Relaxed surfaces of Li2Sn2Te3 (R-3m)

Miller indices refer to the conventional cell with roughly a = 4.5 Å, c = 32.8 Å. A slab's termination, or an adsorbate's site, needn't be the most stable one. Unless it was free, the lattice is the bulk crystal's, which may come from another functional.

A (01-15) slab (8 Li, 8 Sn and 12 Te atoms), relaxed in r2SCAN+rVV10:
28
Lattice="4.5423 0 0 2.2711 12.8612 0 0 0 26.5155" pbc="T T F"
Li 4.542 3.935 7.37
Te 2.271 2.511 7.767
Sn 4.542 0.296 8.186
Te 4.542 10.902 8.184
Sn 2.271 8.75 8.503
Te 4.542 6.403 8.607
Li 2.271 4.899 9.237
Li 2.271 2.058 10.47
Te 4.542 0.553 11.156
Sn 4.542 11.024 11.191
Te 2.271 8.88 11.454
Sn 4.542 6.566 11.588
Te 2.271 4.413 11.975
Li 4.542 2.964 12.614
Li 2.271 12.732 13.901
Te 4.542 11.283 14.54
Sn 2.271 9.13 14.928
Te 4.542 6.816 15.061
Sn 2.271 4.672 15.324
Te 4.542 2.282 15.359
Li 2.271 0.776 16.045
Li 4.542 10.797 17.279
Te 2.271 9.293 17.909
Sn 4.542 6.946 18.013
Sn 4.542 2.539 18.33
Te 2.271 4.794 18.331
Te 2.271 0.324 18.749
Li 2.271 11.761 19.146

A (01-18) slab (8 Li, 8 Sn and 12 Te atoms), relaxed in r2SCAN+rVV10:
28
Lattice="4.5423 0 0 0 15.2468 0 0 0 24.0698" pbc="T T F"
Te 0 5.344 7.116
Li 2.271 3.932 7.461
Sn 2.271 7.598 7.62
Te 0 9.798 7.808
Li 2.271 0.405 8.256
Sn 2.271 11.971 8.252
Te 0 14.251 8.406
Te 2.271 2.634 9.846
Sn 0 4.855 10.039
Li 0 1.078 10.291
Te 2.271 7.103 10.524
Sn 0 9.259 10.73
Li 0 13.182 10.915
Te 2.271 11.591 11.189
Te 0 15.204 12.881
Li 2.271 13.613 13.155
Sn 2.271 2.29 13.34
Te 0 4.445 13.546
Li 2.271 10.471 13.779
Sn 2.271 6.694 14.031
Te 0 8.915 14.224
Te 2.271 12.544 15.664
Li 0 11.144 15.814
Sn 0 14.824 15.818
Te 2.271 1.751 16.262
Sn 0 3.951 16.45
Li 0 7.616 16.609
Te 2.271 6.204 16.954

A (0001) slab (2 Li, 2 Sn and 3 Te atoms), relaxed in r2SCAN+rVV10:
7
Lattice="4.5423 0 0 -2.2711 3.9337 0 0 0 23.4719" pbc="T T F"
Li 0 0 7.341
Te 2.271 1.311 8.012
Sn 0 2.622 9.926
Te 0 0 11.736
Sn 2.271 1.311 13.546
Te 0 2.622 15.46
Li 0 0 16.131

A (01-12) slab (16 Li, 16 Sn and 24 Te atoms), relaxed in r2SCAN+rVV10 with the first 24 atoms held:
56
Lattice="9.0846 0 0 0 11.3712 0 0 0 29.5908" pbc="T T F"
Te 0 5.394 11.814
Te 4.542 5.394 11.814
Te 2.271 1.441 12.225
Te 6.813 1.441 12.225
Li 2.271 4.177 12.874
Li 6.813 4.177 12.874
Sn 0 10.699 13.072
Sn 4.542 10.699 13.072
Te 2.271 8.65 13.934
Te 6.813 8.65 13.934
Sn 0 6.6 14.795
Sn 4.542 6.6 14.795
Li 2.271 1.75 14.994
Li 6.813 1.75 14.994
Te 2.271 4.486 15.642
Te 6.813 4.486 15.642
Te 0 0.534 16.053
Te 4.542 0.534 16.053
Li 0 3.27 16.701
Li 4.542 3.27 16.701
Sn 2.271 9.792 16.9
Sn 6.813 9.792 16.9
Te 0 7.742 17.761
Te 4.542 7.742 17.761
Sn 0 8.154 7.449
Li 2.206 3.635 7.595
Li 6.878 3.635 7.595
Te 2.226 6.373 8.001
Te 6.858 6.373 8.001
Te 0 2.3 8.402
Te 4.542 2.437 8.386
Li 0 5.069 9.051
Li 4.542 5.196 9.052
Sn 2.341 0.345 9.418
Sn 6.744 0.345 9.418
Te 0 9.556 10.114
Te 4.542 9.591 10.184
Sn 2.305 7.488 10.916
Sn 6.779 7.488 10.916
Li 0 2.709 11.099
Li 4.542 2.722 11.104
Sn 2.198 5.691 18.743
Sn 6.887 5.691 18.743
Li 4.542 0.712 18.815
Li 0 0.875 18.772
Te 4.542 3.494 19.538
Te 0 3.584 19.478
Te 2.218 10.975 19.848
Te 6.867 10.975 19.848
Li 2.2 2.287 20.387
Li 6.884 2.287 20.387
Sn 0 9.023 20.481
Sn 4.542 8.683 20.632
Te 2.317 6.802 21.543
Te 6.767 6.802 21.543
Sn 4.542 5.041 22.13
